Relaxed surfaces of Hf5TiN5 (C2/m)

Miller indices refer to the conventional cell with roughly a = 10.0 Å, b = 4.5 Å, c = 6.3 Å, beta = 108.8°. A slab's termination, or an adsorbate's site, needn't be the most stable one. Unless it was free, the lattice is the bulk crystal's, which may come from another functional.

A (010) slab with H added as an adsorbate (HHf20N20Ti4), relaxed in RPBE with the first 22 atoms held:
45
Lattice="6.3838 0 0 -3.1399 9.5477 0 0 0 21.8547" pbc="T T F"
N 1.622 1.588 6.174
N 4.78 1.596 6.204
N -1.57 4.774 6.17
N -1.536 7.952 6.204
N 1.622 7.96 6.174
Hf 0 0 6.267
Hf 3.245 3.111 6.325
Hf -0.001 6.437 6.325
Hf -0.031 3.13 6.352
Hf 3.275 6.417 6.352
Ti 3.192 0 6.497
N 3.237 3.142 8.485
N -0.015 3.205 8.505
Hf 1.622 4.774 8.491
N 3.259 6.343 8.505
N 0.006 6.406 8.485
N 3.192 0 8.585
Hf 1.6 1.58 8.581
Hf 4.8 1.582 8.571
Ti -1.57 4.774 8.585
Hf -1.556 7.966 8.571
Hf 1.644 7.967 8.581
Ti 3.201 0.001 10.759
N 1.637 1.568 10.838
Hf 0.001 3.19 10.771
Hf 3.21 3.205 10.779
N -1.566 4.782 10.773
Hf 0.057 6.354 10.783
Hf 3.217 6.359 10.784
Hf 6.36 0.003 10.858
N 4.765 1.641 10.88
N -1.518 7.927 10.862
N 1.61 7.975 10.868
Ti 4.816 4.756 12.862
Hf 1.651 1.699 12.961
Hf -1.498 7.87 12.99
N 3.084 0.014 13.104
Hf 4.757 1.6 13.076
N 3.236 3.182 13.141
Hf 1.636 4.823 13.078
N 0.04 6.39 13.144
Hf 1.61 8 13.059
N -0.001 3.182 13.185
N 3.25 6.386 13.207
H 5.357 0.03 14.357

A (010) slab with H added as an adsorbate (HHf20N20Ti4), relaxed in RPBE with the first 22 atoms held:
45
Lattice="6.3838 0 0 -3.1399 9.5477 0 0 0 21.8547" pbc="T T F"
N 1.622 1.588 6.174
N 4.78 1.596 6.204
N -1.57 4.774 6.17
N -1.536 7.952 6.204
N 1.622 7.96 6.174
Hf 0 0 6.267
Hf 3.245 3.111 6.325
Hf -0.001 6.437 6.325
Hf -0.031 3.13 6.352
Hf 3.275 6.417 6.352
Ti 3.192 0 6.497
N 3.237 3.142 8.485
N -0.015 3.205 8.505
Hf 1.622 4.774 8.491
N 3.259 6.343 8.505
N 0.006 6.406 8.485
N 3.192 0 8.585
Hf 1.6 1.58 8.581
Hf 4.8 1.582 8.571
Ti -1.57 4.774 8.585
Hf -1.556 7.966 8.571
Hf 1.644 7.967 8.581
Ti 3.192 0 10.776
Hf 0.004 3.178 10.767
Hf 3.217 3.176 10.777
N -1.57 4.774 10.772
Hf 0.027 6.371 10.777
Hf 3.24 6.37 10.767
Hf 0 0 10.87
N 1.634 1.58 10.853
N 4.766 1.629 10.856
N -1.522 7.919 10.856
N 1.61 7.968 10.853
Ti -1.57 4.774 12.859
Hf 1.651 1.647 12.999
Hf 4.756 1.662 13.019
Hf -1.512 7.885 13.019
Hf 1.593 7.901 12.999
N -0.005 3.177 13.138
N 3.229 3.177 13.103
N 0.015 6.371 13.103
N 3.249 6.37 13.138
N 3.192 0 13.201
Hf 1.622 4.774 13.279
H 1.622 4.774 15.174

A (010) slab with N added as an adsorbate (Hf20N21Ti4), relaxed in RPBE with the first 22 atoms held:
45
Lattice="6.3838 0 0 -3.1399 9.5477 0 0 0 21.8547" pbc="T T F"
N 1.622 1.588 6.174
N 4.78 1.596 6.204
N -1.57 4.774 6.17
N -1.536 7.952 6.204
N 1.622 7.96 6.174
Hf 0 0 6.267
Hf 3.245 3.111 6.325
Hf -0.001 6.437 6.325
Hf -0.031 3.13 6.352
Hf 3.275 6.417 6.352
Ti 3.192 0 6.497
N 3.237 3.142 8.485
N -0.015 3.205 8.505
Hf 1.622 4.774 8.491
N 3.259 6.343 8.505
N 0.006 6.406 8.485
N 3.192 0 8.585
Hf 1.6 1.58 8.581
Hf 4.8 1.582 8.571
Ti -1.57 4.774 8.585
Hf -1.556 7.966 8.571
Hf 1.644 7.967 8.581
Ti 3.192 0 10.743
Hf 0.017 3.206 10.766
Hf 3.202 3.2 10.786
N -1.57 4.774 10.769
Hf 0.042 6.348 10.786
Hf 3.227 6.342 10.766
Hf 0 0 10.859
N 1.632 1.559 10.856
N 4.773 1.616 10.877
N -1.529 7.932 10.877
N 1.612 7.989 10.856
Ti -1.57 4.774 12.855
Hf 1.615 1.606 12.98
Hf 4.789 1.639 13.001
Hf -1.545 7.909 13.001
Hf 1.629 7.942 12.98
N 3.192 0 13.142
Hf 1.622 4.774 13.071
N 0 0 13.17
N -0.001 3.191 13.165
N 3.221 3.194 13.178
N 0.022 6.354 13.178
N 3.245 6.357 13.165

A (010) slab with O added as an adsorbate (Hf20N20OTi4), relaxed in RPBE with the first 22 atoms held:
45
Lattice="6.3838 0 0 -3.1399 9.5477 0 0 0 21.8547" pbc="T T F"
N 1.622 1.588 6.174
N 4.78 1.596 6.204
N -1.57 4.774 6.17
N -1.536 7.952 6.204
N 1.622 7.96 6.174
Hf 0 0 6.267
Hf 3.245 3.111 6.325
Hf -0.001 6.437 6.325
Hf -0.031 3.13 6.352
Hf 3.275 6.417 6.352
Ti 3.192 0 6.497
N 3.237 3.142 8.485
N -0.015 3.205 8.505
Hf 1.622 4.774 8.491
N 3.259 6.343 8.505
N 0.006 6.406 8.485
N 3.192 0 8.585
Hf 1.6 1.58 8.581
Hf 4.8 1.582 8.571
Ti -1.57 4.774 8.585
Hf -1.556 7.966 8.571
Hf 1.644 7.967 8.581
Ti 3.192 0 10.746
Hf 0.021 3.213 10.768
Hf 3.201 3.205 10.777
N -1.57 4.774 10.755
Hf 0.043 6.343 10.777
Hf 3.222 6.335 10.768
N 1.612 7.99 10.85
Hf 0 0 10.854
N 1.632 1.558 10.85
N 4.776 1.623 10.875
N -1.532 7.925 10.875
Ti -1.57 4.774 12.857
Hf 1.652 1.659 12.964
Hf 4.755 1.67 12.995
Hf -1.511 7.878 12.995
Hf 1.592 7.889 12.963
Hf 1.622 4.774 13.069
O 0 0.001 13.218
N 3.192 0 13.168
N 0 3.17 13.189
N 3.226 3.186 13.175
N 0.018 6.361 13.175
N 3.244 6.378 13.19

A (010) slab with OH added as an adsorbate (HHf20N20OTi4), relaxed in RPBE with the first 22 atoms held:
46
Lattice="6.3838 0 0 -3.1399 9.5477 0 0 0 21.8547" pbc="T T F"
N 1.622 1.588 6.174
N 4.78 1.596 6.204
N -1.57 4.774 6.17
N -1.536 7.952 6.204
N 1.622 7.96 6.174
Hf 0 0 6.267
Hf 3.245 3.111 6.325
Hf -0.001 6.437 6.325
Hf -0.031 3.13 6.352
Hf 3.275 6.417 6.352
Ti 3.192 0 6.497
N 3.237 3.142 8.485
N -0.015 3.205 8.505
Hf 1.622 4.774 8.491
N 3.259 6.343 8.505
N 0.006 6.406 8.485
N 3.192 0 8.585
Hf 1.6 1.58 8.581
Hf 4.8 1.582 8.571
Ti -1.57 4.774 8.585
Hf -1.556 7.966 8.571
Hf 1.644 7.967 8.581
N 1.633 1.564 10.828
Hf 0.001 3.19 10.775
Hf 3.223 3.194 10.783
N -1.565 4.785 10.772
Hf 0.06 6.36 10.791
Hf 3.217 6.362 10.785
Ti 0.058 9.545 10.755
Hf 6.346 0.004 10.872
N 4.768 1.638 10.879
N -1.521 7.927 10.856
N 1.609 7.974 10.869
Ti -1.556 4.755 12.863
N 3.101 0.012 13.03
Hf 1.672 1.69 12.953
Hf -1.491 7.866 12.988
Hf 4.775 1.604 13.115
N 3.255 3.182 13.141
Hf 1.641 4.82 13.072
Hf 1.613 7.997 13.096
N 0.012 3.183 13.186
N 0.053 6.392 13.154
N 3.257 6.386 13.207
O 5.135 0.03 14.684
H 6.052 0.015 15.013

A (010) slab with OH added as an adsorbate (HHf20N20OTi4), relaxed in RPBE with the first 22 atoms held:
46
Lattice="6.3838 0 0 -3.1399 9.5477 0 0 0 21.8547" pbc="T T F"
N 1.622 1.588 6.174
N 4.78 1.596 6.204
N -1.57 4.774 6.17
N -1.536 7.952 6.204
N 1.622 7.96 6.174
Hf 0 0 6.267
Hf 3.245 3.111 6.325
Hf -0.001 6.437 6.325
Hf -0.031 3.13 6.352
Hf 3.275 6.417 6.352
Ti 3.192 0 6.497
N 3.237 3.142 8.485
N -0.015 3.205 8.505
Hf 1.622 4.774 8.491
N 3.259 6.343 8.505
N 0.006 6.406 8.485
N 3.192 0 8.585
Hf 1.6 1.58 8.581
Hf 4.8 1.582 8.571
Ti -1.57 4.774 8.585
Hf -1.556 7.966 8.571
Hf 1.644 7.967 8.581
Ti 3.197 0.019 10.751
N 1.636 1.572 10.844
Hf -0.005 3.18 10.78
Hf 3.234 3.175 10.787
N -1.571 4.779 10.76
Hf 0.043 6.354 10.77
Hf 3.219 6.354 10.77
N 1.598 7.987 10.847
Hf 6.345 0.027 10.899
N 4.774 1.629 10.887
N -1.525 7.928 10.858
Ti -1.565 4.794 12.853
Hf 1.678 1.669 12.964
Hf -1.514 7.881 12.992
Hf 1.575 7.894 12.985
N 3.164 0 13.129
N 0.023 3.205 13.149
N 3.23 3.2 13.135
Hf 1.634 4.796 13.057
N 0.015 6.37 13.133
N 3.242 6.383 13.201
Hf 4.771 1.695 13.297
O 4.984 1.274 15.254
H 5.603 1.597 15.921
